Relaxed surfaces of Nb5Pb2Te2 (Cmmm)

Miller indices refer to the conventional cell with roughly a = 4.9 Å, b = 33.5 Å, c = 4.9 Å. A slab's termination, or an adsorbate's site, needn't be the most stable one. Unless it was free, the lattice is the bulk crystal's, which may come from another functional.

A (010) slab (10 Nb, 4 Pb and 4 Te atoms), relaxed in r2SCAN+rVV10 with the first 6 atoms held:
18
Lattice="4.9599 0 0 0 4.9499 0 0 0 28.6919" pbc="T T F"
Te 2.48 0 12.023
Pb 0 2.475 12.352
Pb 0 0 14.792
Te 2.48 2.475 15.117
Nb 2.48 0 16.538
Nb 0 2.475 16.575
Pb 0 0 7.38
Te 2.48 2.475 7.693
Nb 2.48 0 9.106
Nb 0 2.475 9.148
Nb 0 0 10.562
Nb 2.48 2.475 10.635
Nb 0 0 18.043
Nb 2.48 2.475 18.048
Nb 2.48 0 19.511
Nb 0 2.475 19.502
Te 2.48 2.475 20.995
Pb 0 0 21.336

A (001) slab (30 Nb, 12 Pb and 12 Te atoms), relaxed in r2SCAN+rVV10 with the first 18 atoms held:
54
Lattice="4.9499 0 0 -2.475 16.3514 0 0 0 27.1799" pbc="T T F"
Nb 2.475 0 12.35
Nb 0 1.509 12.35
Te 2.475 2.93 12.35
Te 0 6.024 12.35
Nb 2.475 7.391 12.35
Nb 0 8.961 12.35
Te 2.475 10.328 12.35
Te 0 13.422 12.35
Nb 2.475 14.842 12.35
Nb 0 0 14.83
Nb 2.475 1.472 14.83
Pb 0 3.255 14.83
Pb 2.475 5.695 14.83
Nb 0 7.463 14.83
Nb 2.475 8.889 14.83
Pb 0 10.657 14.83
Pb 2.475 13.096 14.83
Nb 0 14.879 14.83
Te 2.475 2.712 6.991
Te 0 13.639 6.991
Te 0 6.212 7.051
Te 2.475 10.14 7.051
Nb 2.475 7.396 7.573
Nb 0 8.955 7.573
Nb 2.475 0 7.674
Nb 0 1.432 7.708
Nb 2.475 14.92 7.708
Nb 2.475 1.601 9.828
Nb 0 7.422 9.769
Nb 2.475 8.929 9.769
Nb 0 14.751 9.828
Pb 0 3.369 9.852
Pb 2.475 5.649 9.865
Pb 0 10.703 9.865
Pb 2.475 12.983 9.852
Nb 0 0 9.971
Nb 2.475 0 17.232
Nb 0 1.562 17.294
Te 0 5.97 17.331
Nb 2.475 7.413 17.335
Nb 0 8.939 17.335
Te 2.475 10.381 17.331
Nb 2.475 14.79 17.294
Te 2.475 3.007 17.356
Te 0 13.345 17.356
Nb 0 0 19.476
Nb 2.475 1.371 19.595
Nb 0 7.432 19.646
Nb 2.475 8.919 19.646
Nb 0 14.981 19.595
Pb 2.475 6.039 20.368
Pb 0 10.312 20.368
Pb 0 2.774 20.582
Pb 2.475 13.578 20.582

A (130) slab (30 Nb, 12 Pb and 12 Te atoms), relaxed in r2SCAN+rVV10 with the first 23 atoms held:
54
Lattice="4.9599 0 0 0 17.9582 0 0 0 29.2755" pbc="T T F"
Te 2.48 16.314 11.897
Pb 0 5.01 12.201
Nb 0 11.163 12.277
Nb 0 17.641 12.5
Te 2.48 12.473 12.871
Nb 2.48 1.023 13.108
Te 2.48 7.531 13.345
Nb 0 2.364 13.717
Nb 0 8.841 13.94
Pb 0 14.994 14.016
Te 2.48 3.691 14.32
Nb 2.48 10.205 14.56
Nb 2.48 16.584 14.738
Pb 0 11.75 15.261
Nb 0 0 15.362
Pb 0 6.208 15.463
Nb 2.48 1.374 15.986
Nb 2.48 7.753 16.164
Te 2.48 14.267 16.404
Pb 0 2.964 16.708
Nb 0 9.117 16.784
Nb 0 15.594 17.007
Te 2.48 10.427 17.378
Te 2.48 0.695 7.117
Nb 0 1.57 8.297
Te 2.48 9.901 8.539
Nb 2.48 2.9 8.823
Te 2.48 5.652 9.307
Nb 0 4.191 9.43
Pb 0 16.869 9.493
Nb 0 10.718 9.609
Nb 2.48 12.147 10.149
Pb 0 13.618 10.111
Nb 2.48 0.565 10.162
Nb 0 1.981 10.928
Pb 0 8.179 10.976
Nb 2.48 3.504 11.473
Nb 2.48 9.826 11.586
Nb 2.48 17.013 17.554
Te 2.48 5.43 17.825
Nb 0 0.445 18.245
Nb 0 6.73 18.449
Te 2.48 1.752 18.905
Nb 2.48 8.09 19.122
Nb 2.48 14.791 19.134
Nb 0 16.09 19.613
Pb 0 9.798 19.74
Pb 0 13.183 19.68
Nb 2.48 17.287 20.257
Pb 0 4.286 20.622
Nb 2.48 5.744 20.557
Nb 0 7.208 21.074
Pb 0 0.124 21.74
Te 2.48 8.006 22.146

A (151) slab (40 Nb, 16 Pb and 16 Te atoms), relaxed in r2SCAN+rVV10 with the first 28 atoms held:
72
Lattice="7.0073 0 0 1.7341 18.5497 0 0 0 26.7323" pbc="T T F"
Pb 5.245 7.501 11.222
Te 1.741 7.792 11.377
Te 7 4.237 11.46
Pb 3.497 4.524 11.614
Pb 1.734 15.68 11.628
Te 5.238 15.967 11.782
Te 3.49 12.413 11.865
Pb 6.993 12.703 12.021
Nb 1.748 2.125 12.316
Nb 5.252 2.158 12.334
Nb 5.245 10.317 12.73
Nb 1.741 10.38 12.764
Nb 0 0 13.165
Nb 3.504 0 13.165
Nb 3.497 8.233 13.601
Nb 7 8.169 13.567
Nb 3.49 16.392 13.997
Nb 6.993 16.425 14.014
Pb 1.748 5.847 14.31
Te 3.504 2.583 14.549
Te 5.252 6.137 14.466
Pb 7.007 2.869 14.702
Pb 5.245 14.026 14.717
Te 1.741 14.313 14.87
Te 7 10.758 14.954
Pb 3.497 11.048 15.109
Nb 1.755 0.503 15.422
Nb 5.259 0.471 15.405
Te 3.463 3.495 6.939
Pb 3.277 13.744 7.639
Nb 7.172 11.302 7.87
Pb 1.54 8.334 7.961
Nb 1.723 1.497 8.055
Nb 5.167 1.459 8.067
Nb 2.891 10.836 8.064
Te 5.27 9.242 8.195
Pb 6.811 5.848 8.283
Te 6.75 14.022 8.38
Pb 5.16 17.57 8.358
Te 1.696 17.765 8.56
Nb 1.821 3.692 9.303
Nb 5.165 3.678 9.268
Nb 5.128 12.006 9.574
Nb 1.686 12.343 9.754
Nb 3.461 1.595 10.233
Nb 6.979 1.646 10.173
Nb 7.067 9.966 10.336
Nb 3.548 9.826 10.521
Nb 3.445 17.986 10.887
Nb 6.987 18 10.904
Nb 1.781 8.664 15.809
Nb 5.229 8.707 15.87
Nb 1.742 16.911 16.202
Nb 5.233 16.893 16.208
Nb 7.077 6.235 16.582
Nb 3.489 6.516 16.721
Nb 3.465 14.619 17.1
Nb 6.996 14.648 17.102
Te 6.997 0.986 17.678
Pb 3.546 1.206 17.888
Te 1.933 4.404 17.917
Te 3.42 9.125 18.143
Nb 5.747 7.496 18.326
Pb 7.268 9.927 18.296
Te 5.211 12.667 18.276
Nb 3.516 17.416 18.339
Pb 5.339 4.572 18.45
Nb 6.982 17.372 18.352
Nb 1.549 7.028 18.581
Pb 1.682 12.609 18.915
Nb 5.218 15.411 18.994
Nb 1.789 15.467 18.972

A (021) slab (30 Nb, 12 Pb and 12 Te atoms), relaxed in r2SCAN+rVV10 with the first 18 atoms held:
54
Lattice="4.9499 0 0 -2.475 17.0871 0 0 0 28.4413" pbc="T T F"
Pb 0 4.555 12.136
Te 2.475 12.043 12.457
Nb 2.475 2.849 12.654
Nb 0 10.734 12.853
Nb 0 1.44 13.081
Nb 2.475 9.232 13.309
Nb 2.475 0.031 13.509
Te 0 7.924 13.706
Pb 2.475 15.412 14.026
Te 2.475 4.963 14.604
Pb 0 13.078 14.734
Nb 0 3.604 15.016
Nb 2.475 11.386 15.247
Nb 2.475 2.16 15.454
Nb 0 10.021 15.661
Nb 0 0.715 15.892
Pb 2.475 8.329 16.175
Te 0 16.443 16.305
Pb 0 2.018 6.676
Te 2.475 10.301 7.436
Nb 2.475 1.226 8.159
Nb 0 9.334 8.288
Pb 2.475 14.112 8.415
Te 0 6.558 8.559
Nb 2.475 17.054 8.689
Nb 2.475 7.838 8.756
Nb 0 15.715 8.984
Te 2.475 3.521 9.765
Pb 0 11.755 9.933
Nb 0 2.158 10.285
Nb 2.475 9.979 10.39
Nb 2.475 0.693 10.801
Nb 0 8.53 10.82
Nb 2.475 16.274 11.22
Pb 2.475 6.875 11.462
Te 0 14.9 11.622
Pb 0 6.098 16.844
Te 2.475 13.607 17.006
Nb 2.475 4.401 17.411
Nb 0 12.288 17.61
Nb 0 2.837 17.708
Nb 2.475 10.81 18
Nb 2.475 1.338 18.37
Te 0 9.493 18.566
Pb 2.475 16.572 18.858
Nb 0 4.846 19.447
Nb 2.475 13.181 19.68
Te 2.475 6.292 19.802
Nb 2.475 3.489 19.927
Pb 0 14.681 20.102
Nb 0 2.069 20.244
Nb 0 11.759 20.187
Pb 2.475 10.801 21.333
Te 2.475 1.117 21.404

A (131) slab (40 Nb, 16 Pb and 16 Te atoms), relaxed in r2SCAN+rVV10 with the first 28 atoms held:
72
Lattice="7.0073 0 0 -1.7624 17.1752 0 0 0 28.0477" pbc="T T F"
Pb 0 3.099 11.722
Nb 1.748 8.999 11.778
Nb 5.252 9.067 11.8
Nb -0.007 15.202 11.932
Nb 3.497 15.237 11.943
Nb 5.259 0.866 12.844
Nb 1.755 0.901 12.855
Nb 3.504 7.036 12.987
Nb 0 7.105 13.009
Pb 1.748 13.004 13.065
Te 5.252 13.314 13.165
Te 3.504 9.832 13.886
Pb 0 10.146 13.987
Pb 5.259 4.885 14.136
Nb 1.748 16.103 14.061
Nb 5.252 16.103 14.061
Te 1.755 5.199 14.237
Te 0.007 1.717 14.958
Pb 3.511 2.027 15.057
Nb 5.259 7.926 15.113
Nb 1.755 7.995 15.135
Nb 3.504 14.13 15.267
Nb 0 14.165 15.278
Nb 0 16.969 16.18
Nb 3.504 17.004 16.191
Nb 0.007 5.964 16.323
Nb 3.511 6.033 16.345
Pb 5.259 11.932 16.401
Pb 5.059 7.373 7.102
Te 1.626 7.369 7.408
Pb 3.728 4.072 7.536
Nb 0.022 1.073 7.795
Nb 3.472 1.112 7.815
Te -0.03 3.876 7.977
Nb 1.818 9.824 8.506
Nb 5.168 9.834 8.592
Nb 0.021 16.438 8.746
Nb 3.456 16.43 8.734
Nb 1.779 2.209 9.521
Nb 5.227 2.16 9.541
Nb -0.047 8.107 9.602
Nb 3.457 8.089 9.613
Pb 5.236 14.215 9.579
Te 1.743 14.391 9.769
Te 0.03 10.898 10.432
Pb 3.504 11.2 10.555
Nb 0.006 0.057 10.762
Nb 3.498 0.054 10.787
Pb 1.724 5.891 10.756
Te 5.253 6.222 10.899
Te 3.508 2.866 11.689
Te 1.764 12.183 16.442
Te -0.018 8.818 17.153
Nb 1.773 14.967 17.295
Nb 5.256 14.986 17.257
Pb 3.523 9.163 17.379
Pb 1.768 3.817 17.585
Te 5.229 4.139 17.757
Te 3.52 0.444 18.466
Nb 1.744 7.008 18.533
Nb 5.292 6.956 18.507
Nb 0.047 13.069 18.549
Nb 3.504 13.135 18.527
Pb 0.033 0.66 18.656
Nb -0.012 15.45 19.354
Nb 3.537 15.476 19.362
Nb 0.128 5.22 19.548
Nb 3.395 5.298 19.62
Pb 1.136 10.177 19.686
Te 3.679 7.778 20.697
Te 5.269 13.625 20.762
Pb 0.017 7.6 21.105

A (111) slab (40 Nb, 16 Pb and 16 Te atoms), relaxed in r2SCAN+rVV10 with the first 28 atoms held:
72
Lattice="7.0073 0 0 1.7483 16.445 0 0 0 28.4028" pbc="T T F"
Nb 3.511 7.047 11.669
Nb 7.014 6.976 11.661
Te 7.014 9.896 11.974
Pb 3.511 10.223 12.009
Nb 3.511 14.421 12.459
Nb 7.014 14.385 12.455
Nb 1.762 0.904 12.772
Nb 5.266 0.941 12.776
Pb 1.762 5.102 13.222
Te 5.266 5.43 13.257
Nb 1.762 8.278 13.562
Nb 5.266 8.35 13.57
Pb 1.762 12.462 14.011
Te 5.266 12.785 14.045
Nb 1.762 15.699 14.357
Nb 5.266 15.699 14.357
Te 3.518 2.167 14.67
Pb 7.021 2.49 14.704
Nb 3.518 6.602 15.145
Nb 7.021 6.674 15.152
Te 3.518 9.522 15.458
Pb 7.021 9.85 15.493
Nb 3.518 14.011 15.939
Nb 7.021 14.048 15.942
Nb 5.273 0.531 16.256
Nb 1.77 0.567 16.26
Pb 5.273 4.729 16.706
Te 1.77 5.056 16.741
Te 3.39 2.89 7.355
Pb 6.855 3.39 7.4
Nb 3.465 0.104 7.828
Nb 6.967 0.267 7.826
Pb 6.891 10.116 7.792
Te 3.397 10.237 8.259
Nb 3.617 7.539 8.363
Nb 6.861 7.346 8.458
Nb 3.434 14.989 9.089
Nb 7.07 15.01 9.076
Nb 1.739 1.556 9.324
Nb 5.207 1.583 9.31
Pb 5.231 5.349 9.699
Te 1.805 5.78 9.704
Nb 1.709 8.708 10.005
Nb 5.236 8.747 10.017
Pb 5.263 12.951 10.294
Te 1.736 13.169 10.494
Nb 1.747 16.158 10.936
Nb 5.258 16.163 10.929
Te 6.996 2.644 11.269
Pb 3.481 2.964 11.293
Nb 5.313 7.917 17.018
Nb 1.738 7.974 17.028
Pb 5.272 12.155 17.736
Te 1.782 12.444 17.657
Nb 1.78 15.35 17.742
Nb 5.271 15.36 17.694
Te 7.05 1.764 18.261
Pb 3.507 2.102 18.431
Nb 3.554 6.159 18.697
Nb 7.073 6.193 18.713
Pb 3.561 9.398 19.027
Te 6.98 9.081 19.08
Nb 3.507 13.93 19.432
Nb 7.052 13.926 19.421
Nb 3.534 16.412 19.683
Nb 7.026 16.423 19.667
Nb 1.903 7.408 20.298
Te 5.41 4.618 20.446
Nb 5.178 7.296 20.4
Pb 1.882 4.616 20.842
Te 5.288 14.961 21.464
Pb 1.769 14.978 21.665

A (110) slab (30 Nb, 12 Pb and 12 Te atoms), relaxed in r2SCAN+rVV10 with the first 20 atoms held:
54
Lattice="4.9599 0 0 0 16.5377 0 0 0 29.0488" pbc="T T F"
Te 2.48 2.527 11.87
Pb 0 5.26 12.284
Nb 2.48 6.937 12.538
Nb 0 8.418 12.762
Te 2.48 9.841 12.978
Pb 0 12.578 13.392
Nb 2.48 14.305 13.653
Nb 0 15.797 13.879
Nb 2.48 0.751 14.105
Pb 0 2.478 14.366
Te 2.48 5.215 14.781
Nb 0 6.638 14.996
Nb 2.48 8.119 15.22
Pb 0 9.796 15.474
Te 2.48 12.53 15.888
Nb 0 13.971 16.106
Nb 2.48 15.426 16.326
Nb 0 0.345 16.547
Te 2.48 1.786 16.765
Pb 0 4.519 17.178
Pb 0 6.281 7.004
Te 2.48 10.313 7.622
Pb 0 14.116 7.686
Nb 2.48 7.538 7.772
Nb 0 9.053 8.048
Pb 0 2.809 8.479
Nb 2.48 15.192 8.956
Nb 0 16.527 9.31
Nb 2.48 1.349 9.368
Te 2.48 5.801 9.889
Nb 0 7.297 10.066
Nb 2.48 8.782 10.247
Pb 0 10.5 10.543
Te 2.48 13.217 10.919
Nb 0 14.629 11.218
Nb 2.48 16.148 11.506
Nb 0 1.165 11.692
Nb 2.48 6.193 17.51
Nb 0 7.717 17.717
Te 2.48 9.174 17.87
Pb 0 11.705 18.312
Nb 2.48 13.453 18.565
Nb 0 15.065 18.681
Nb 2.48 0.096 19.027
Pb 0 1.844 19.271
Nb 0 5.922 19.691
Nb 2.48 7.453 19.997
Te 2.48 4.695 20.139
Nb 0 13.327 20.706
Pb 0 8.668 20.772
Nb 2.48 14.74 20.951
Nb 0 16.156 21.114
Te 2.48 11.962 21.212
Te 2.48 0.788 22.004

A (011) slab (50 Nb, 20 Pb and 20 Te atoms), relaxed in r2SCAN+rVV10 with the first 36 atoms held:
90
Lattice="4.9499 0 0 0 33.0768 0 0 0 27.9671" pbc="T T F"
Nb 0 8.122 11.663
Nb 0 24.589 11.674
Pb 2.475 6.374 11.928
Te 2.475 23.238 11.879
Pb 0 3.962 12.294
Te 0 20.179 12.343
Nb 2.475 2.199 12.561
Nb 2.475 18.774 12.556
Nb 0 0.744 12.782
Nb 0 17.282 12.782
Nb 2.475 15.79 13.008
Nb 2.475 32.365 13.003
Te 0 14.385 13.221
Pb 0 30.602 13.27
Pb 2.475 28.19 13.636
Te 2.475 11.327 13.685
Nb 0 9.975 13.89
Nb 0 26.442 13.901
Nb 2.475 8.423 14.126
Nb 2.475 25.032 14.115
Te 0 7.071 14.331
Pb 0 23.284 14.38
Pb 2.475 20.872 14.746
Te 2.475 4.012 14.795
Nb 0 2.608 15.008
Nb 0 19.11 15.013
Nb 2.475 1.116 15.234
Nb 2.475 17.654 15.234
Nb 0 16.198 15.455
Nb 0 32.7 15.46
Pb 2.475 14.436 15.722
Te 2.475 31.296 15.673
Pb 0 12.024 16.088
Te 0 28.237 16.137
Nb 2.475 26.885 16.342
Nb 2.475 10.276 16.353
Pb 0 2.052 6.49
Pb 0 29.823 7.726
Nb 2.475 1.118 7.888
Pb 2.475 27.174 8.226
Nb 0 32.846 8.221
Nb 2.475 31.508 8.327
Te 2.475 10.399 8.478
Pb 0 22.898 8.859
Te 0 6.537 9.101
Pb 2.475 19.557 9.136
Nb 0 9.326 9.211
Nb 0 25.841 9.154
Nb 2.475 7.77 9.412
Nb 2.475 24.394 9.362
Te 2.475 3.206 9.779
Pb 2.475 14.084 9.915
Nb 0 1.776 10.095
Nb 0 18.29 10.278
Nb 2.475 0.262 10.42
Nb 2.475 16.958 10.596
Nb 0 31.777 10.623
Nb 0 15.569 10.697
Te 2.475 30.364 10.831
Pb 0 11.454 11.187
Nb 2.475 9.594 11.344
Te 0 27.562 11.262
Nb 2.475 26.134 11.405
Nb 0 25.377 16.601
Nb 0 8.827 16.663
Pb 2.475 7.03 16.819
Te 2.475 23.969 16.846
Pb 0 4.791 17.205
Nb 2.475 19.42 17.25
Nb 2.475 3.036 17.492
Nb 0 18.006 17.481
Nb 0 1.442 17.563
Nb 2.475 16.587 17.675
Te 0 20.795 17.668
Nb 2.475 32.946 17.985
Pb 0 31.005 18.23
Te 0 15.378 18.442
Nb 0 10.625 18.611
Nb 0 27.327 18.66
Nb 2.475 9.076 18.826
Te 2.475 11.865 18.897
Nb 2.475 25.87 18.857
Pb 2.475 28.795 19.18
Te 0 7.994 19.537
Nb 0 3.157 19.588
Nb 2.475 1.747 19.855
Pb 0 24.697 19.854
Nb 0 0.297 19.958
Te 2.475 4.533 20.127
Te 2.475 32.253 20.947

A (011) slab (50 Nb, 20 Pb and 20 Te atoms), relaxed in r2SCAN+rVV10 with the first 34 atoms held:
90
Lattice="4.9499 0 0 0 33.0768 0 0 0 26.6738" pbc="T T F"
Nb 0 1.864 11.214
Nb 0 18.366 11.219
Nb 2.475 0.372 11.44
Nb 2.475 16.91 11.44
Nb 0 15.455 11.661
Nb 0 31.957 11.666
Pb 2.475 13.692 11.928
Te 2.475 30.552 11.879
Pb 0 11.28 12.294
Te 0 27.493 12.343
Nb 2.475 26.141 12.548
Nb 2.475 9.532 12.559
Nb 0 8.122 12.773
Nb 0 24.589 12.784
Pb 2.475 6.374 13.038
Te 2.475 23.238 12.989
Pb 0 3.962 13.404
Te 0 20.179 13.453
Nb 2.475 2.199 13.671
Nb 2.475 18.774 13.666
Nb 0 0.744 13.892
Nb 0 17.282 13.892
Nb 2.475 15.79 14.118
Nb 2.475 32.365 14.113
Te 0 14.385 14.331
Pb 0 30.602 14.38
Pb 2.475 28.19 14.746
Te 2.475 11.327 14.795
Nb 0 9.975 15
Nb 0 26.442 15.011
Nb 2.475 8.423 15.236
Nb 2.475 25.032 15.225
Te 0 7.071 15.441
Pb 0 23.284 15.49
Pb 0 9.422 6.79
Te 0 26.59 7.151
Pb 2.475 5.34 7.607
Te 2.475 22.709 7.711
Nb 2.475 8.318 7.822
Nb 2.475 25.495 7.84
Pb 0 2.819 7.861
Nb 0 6.862 8.124
Nb 0 23.945 8.054
Te 0 19.172 8.21
Pb 0 30.315 8.506
Nb 2.475 1.403 8.929
Te 0 13.763 8.978
Nb 2.475 17.992 9.022
Nb 0 0.08 9.233
Nb 0 16.554 9.189
Nb 2.475 31.761 9.348
Nb 2.475 15.128 9.428
Te 2.475 10.381 9.735
Pb 2.475 27.614 9.841
Nb 0 25.77 10.002
Nb 0 9.018 10.106
Nb 2.475 24.285 10.239
Nb 2.475 7.504 10.299
Pb 0 22.539 10.576
Te 0 6.111 10.713
Pb 2.475 20.201 10.915
Te 2.475 3.302 10.969
Pb 2.475 20.96 15.847
Te 2.475 4.181 15.854
Nb 0 2.756 16.045
Nb 0 19.204 16.143
Nb 2.475 17.613 16.227
Nb 2.475 1.212 16.263
Nb 0 16.049 16.62
Nb 0 32.777 16.563
Pb 2.475 14.111 16.88
Te 2.475 31.358 16.885
Nb 2.475 10.228 17.3
Nb 2.475 26.856 17.261
Nb 0 8.796 17.535
Nb 0 25.319 17.49
Te 0 28.1 17.577
Pb 0 11.723 17.797
Te 2.475 24.213 18.14
Nb 2.475 19.341 18.251
Nb 2.475 3.023 18.36
Nb 0 1.68 18.451
Pb 2.475 7.482 18.475
Nb 0 17.921 18.516
Nb 2.475 16.473 18.617
Nb 2.475 0.346 18.802
Te 0 20.708 18.783
Pb 0 4.66 18.993
Te 0 15.334 19.574
Pb 0 32.463 20.173
